Relaxed structures: P21/c Sr2B2O5(001) on F-43m AlP(110)

1 cell of Sr2B2O5(001) on 2 of AlP(110), with [010] along [001]; the film is strained by +2.4% and +0.1% in the plane and −0.5% along its normal. The learned potential PET-MAD placed the film on the substrate, for up to three pairs of terminations. DFT then relaxed up to 6 Å on each side of the interface, with the rest of the substrate held and the rest of the film rigid, and the same atoms of each slab alone.

The strained slab of P21/c Sr2B2O5(001) alone (16 B, 40 O and 16 Sr atoms), relaxed in r2SCAN+rVV10:
72
Lattice="0 5.4636 0 -7.7267 0 0 0 0 35.84" pbc="T T F"
O -7.617 1.282 7.119
O -3.958 1.464 7.523
Sr -2.004 2.876 7.487
Sr -5.858 3.022 7.639
O -3.792 4.493 7.582
B -4.214 0.242 8.027
B -0.341 0.444 8.074
O -0.23 4.546 8.189
O -1.067 1.198 9.094
O -5.077 0.106 9.184
O -5.855 2.292 9.989
B -5.782 0.931 10.113
B -1.868 1.078 10.245
O -2.313 2.278 10.728
Sr -0.193 3.758 10.681
O -2.084 5.365 10.882
Sr -4.127 3.93 10.984
O -6.32 0.196 11.126
O -0.141 2.952 13.002
Sr -2.342 1.207 13.105
O -4.375 2.643 13.262
O -4.168 5.01 13.313
Sr -6.251 1.006 13.43
B -4.577 3.835 13.87
B -0.706 3.712 13.983
O -0.631 5.064 14.116
O -1.477 2.907 14.894
O -5.319 4.006 15.068
O -6.161 1.848 15.85
B -6.086 3.201 15.982
B -2.217 3.079 16.093
Sr -0.543 0.447 16.535
O -2.624 1.904 16.653
O -2.422 4.271 16.699
Sr -4.452 0.24 16.862
O -6.65 3.962 16.963
O -0.543 1.238 18.87
Sr -2.673 2.969 18.976
O -4.778 1.522 19.094
O -4.452 4.629 19.215
Sr -6.599 3.177 19.298
B -4.913 0.34 19.74
B -1.067 0.471 19.863
O -0.922 4.589 20.008
O -1.871 1.257 20.763
O -5.639 0.189 20.948
O -6.58 2.325 21.703
B -6.441 0.979 21.849
B -2.593 1.11 21.975
Sr -0.904 3.74 22.418
O -3.05 2.286 22.498
O -2.727 5.392 22.622
Sr -4.827 3.947 22.735
O -6.966 0.216 22.845
O -0.858 2.914 24.718
Sr -3.031 1.202 24.855
O -5.085 2.637 24.971
O -4.842 5.01 25.101
Sr -6.963 1.019 25.165
B -5.291 3.818 25.598
B -1.384 3.654 25.735
O -1.295 5.013 25.855
O -2.09 2.834 26.669
O -6.084 3.955 26.754
O -6.938 1.844 27.653
B -2.958 2.99 27.826
B -6.827 3.204 27.766
Sr -1.313 0.317 28.196
O -3.383 1.786 28.283
O -3.213 4.219 28.305
Sr -5.169 0.163 28.375
O -7.279 4.043 28.717
